Relaxed structures: SnFe3Ge2

A uniaxial stress strained SnFe3Ge2 along [11-20]. Positive strain is tensile. Indices refer to the conventional cell of the ordered crystal (P6/mmm). The atoms and the rest of the lattice relaxed, so that the only stress is the imposed one.

SnFe3Ge2 (P6/mmm), spin-polarized, relaxed in BEEF-vdW (VASP):
{"group": "P6/mmm", "cell": {"a": 5.217, "c": 3.994}, "sites": [["Fe", "3f", 0, 0.5, 0], ["Ge", "2d", "1/3", "2/3", 0.5], ["Sn", "1a", 0, 0, 0]]}

SnFe3Ge2 (P6/mmm), spin-polarized, relaxed in HISS (our DFT code):
{"group": "P6/mmm", "cell": {"a": 5.282, "c": 4.154}, "sites": [["Fe", "3f", 0, 0.5, 0], ["Ge", "2d", "1/3", "2/3", 0.5], ["Sn", "1a", 0, 0, 0]]}

SnFe3Ge2 (P6/mmm), -0.5% uniaxial strain along [11-20], spin-polarized, relaxed in r2SCAN (our DFT code):
{"group": "Cmmm", "cell": {"a": 5.165, "b": 9.006, "c": 4.049}, "sites": [["Fe", "2b", 0, 0.5, 0], ["Fe", "4e", 0.25, 0.25, 0], ["Ge", "4j", 0, 0.3336, 0.5], ["Sn", "2a", 0, 0, 0]]}

SnFe3Ge2 (P6/mmm), -0.5% uniaxial strain along [11-20], spin-polarized, relaxed in PBEsol (our DFT code):
{"group": "Cmmm", "cell": {"a": 5.079, "b": 8.865, "c": 3.879}, "sites": [["Fe", "2b", 0, 0.5, 0], ["Fe", "4e", 0.25, 0.25, 0], ["Ge", "4j", 0, 0.334, 0.5], ["Sn", "2a", 0, 0, 0]]}

SnFe3Ge2 (P6/mmm), -0.5% uniaxial strain along [11-20], spin-polarized, relaxed in BEEF-vdW (VASP):
{"group": "Cmmm", "cell": {"a": 5.19, "b": 9.051, "c": 3.997}, "sites": [["Fe", "2b", 0, 0.5, 0], ["Fe", "4e", 0.25, 0.25, 0], ["Ge", "4j", 0, 0.3336, 0.5], ["Sn", "2a", 0, 0, 0]]}

SnFe3Ge2 (P6/mmm), -1% uniaxial strain along [11-20], spin-polarized, relaxed in r2SCAN (our DFT code):
{"group": "Cmmm", "cell": {"a": 5.139, "b": 9.019, "c": 4.051}, "sites": [["Fe", "2b", 0, 0.5, 0], ["Fe", "4e", 0.25, 0.25, 0], ["Ge", "4j", 0, 0.3338, 0.5], ["Sn", "2a", 0, 0, 0]]}

SnFe3Ge2 (P6/mmm), -1% uniaxial strain along [11-20], spin-polarized, relaxed in PBEsol (our DFT code):
{"group": "Cmmm", "cell": {"a": 5.053, "b": 8.89, "c": 3.881}, "sites": [["Fe", "2b", 0, 0.5, 0], ["Fe", "4e", 0.25, 0.25, 0], ["Ge", "4j", 0, 0.3346, 0.5], ["Sn", "2a", 0, 0, 0]]}

SnFe3Ge2 (P6/mmm), -1% uniaxial strain along [11-20], spin-polarized, relaxed in BEEF-vdW (VASP):
{"group": "Cmmm", "cell": {"a": 5.164, "b": 9.065, "c": 4.0}, "sites": [["Fe", "2b", 0, 0.5, 0], ["Fe", "4e", 0.25, 0.25, 0], ["Ge", "4j", 0, 0.3339, 0.5], ["Sn", "2a", 0, 0, 0]]}

SnFe3Ge2 (P6/mmm), -1.5% uniaxial strain along [11-20], spin-polarized, relaxed in r2SCAN (our DFT code):
{"group": "Cmmm", "cell": {"a": 5.113, "b": 9.033, "c": 4.053}, "sites": [["Fe", "2b", 0, 0.5, 0], ["Fe", "4e", 0.25, 0.25, 0], ["Ge", "4j", 0, 0.3341, 0.5], ["Sn", "2a", 0, 0, 0]]}

SnFe3Ge2 (P6/mmm), -1.5% uniaxial strain along [11-20], spin-polarized, relaxed in PBEsol (our DFT code):
{"group": "Cmmm", "cell": {"a": 5.028, "b": 8.914, "c": 3.882}, "sites": [["Fe", "2b", 0, 0.5, 0], ["Fe", "4e", 0.25, 0.25, 0], ["Ge", "4j", 0, 0.3351, 0.5], ["Sn", "2a", 0, 0, 0]]}

SnFe3Ge2 (P6/mmm), -1.5% uniaxial strain along [11-20], spin-polarized, relaxed in BEEF-vdW (VASP):
{"group": "Cmmm", "cell": {"a": 5.138, "b": 9.08, "c": 4.002}, "sites": [["Fe", "2b", 0, 0.5, 0], ["Fe", "4e", 0.25, 0.25, 0], ["Ge", "4j", 0, 0.3341, 0.5], ["Sn", "2a", 0, 0, 0]]}

SnFe3Ge2 (P6/mmm), -1.5% uniaxial strain along [11-20], spin-polarized, relaxed in HSE06 (our DFT code):
{"group": "Cmmm", "cell": {"a": 5.199, "b": 9.177, "c": 4.152}, "sites": [["Fe", "2b", 0, 0.5, 0], ["Fe", "4e", 0.25, 0.25, 0], ["Ge", "4j", 0, 0.3338, 0.5], ["Sn", "2a", 0, 0, 0]]}

SnFe3Ge2 (P6/mmm), -1.5% uniaxial strain along [11-20], spin-polarized, relaxed in HISS (our DFT code):
{"group": "Cmmm", "cell": {"a": 5.202, "b": 9.178, "c": 4.16}, "sites": [["Fe", "2b", 0, 0.5, 0], ["Fe", "4e", 0.25, 0.25, 0], ["Ge", "4j", 0, 0.3337, 0.5], ["Sn", "2a", 0, 0, 0]]}

SnFe3Ge2 (P6/mmm), -1.5% uniaxial strain along [11-20], other dimensions held, spin-polarized, relaxed in r2SCAN (our DFT code):
{"group": "Cmmm", "cell": {"a": 5.113, "b": 8.991, "c": 4.047}, "sites": [["Fe", "2b", 0, 0.5, 0], ["Fe", "4e", 0.25, 0.25, 0], ["Ge", "4j", 0, 0.3339, 0.5], ["Sn", "2a", 0, 0, 0]]}

SnFe3Ge2 (P6/mmm), -1.5% uniaxial strain along [11-20], other dimensions held, spin-polarized, relaxed in BEEF-vdW (VASP) (doubtful):
{"group": "Cmmm", "cell": {"a": 5.138, "b": 9.035, "c": 3.994}, "sites": [["Fe", "2b", 0, 0.5, 0], ["Fe", "4e", 0.25, 0.25, 0], ["Ge", "4j", 0, 0.3339, 0.5], ["Sn", "2a", 0, 0, 0]]}
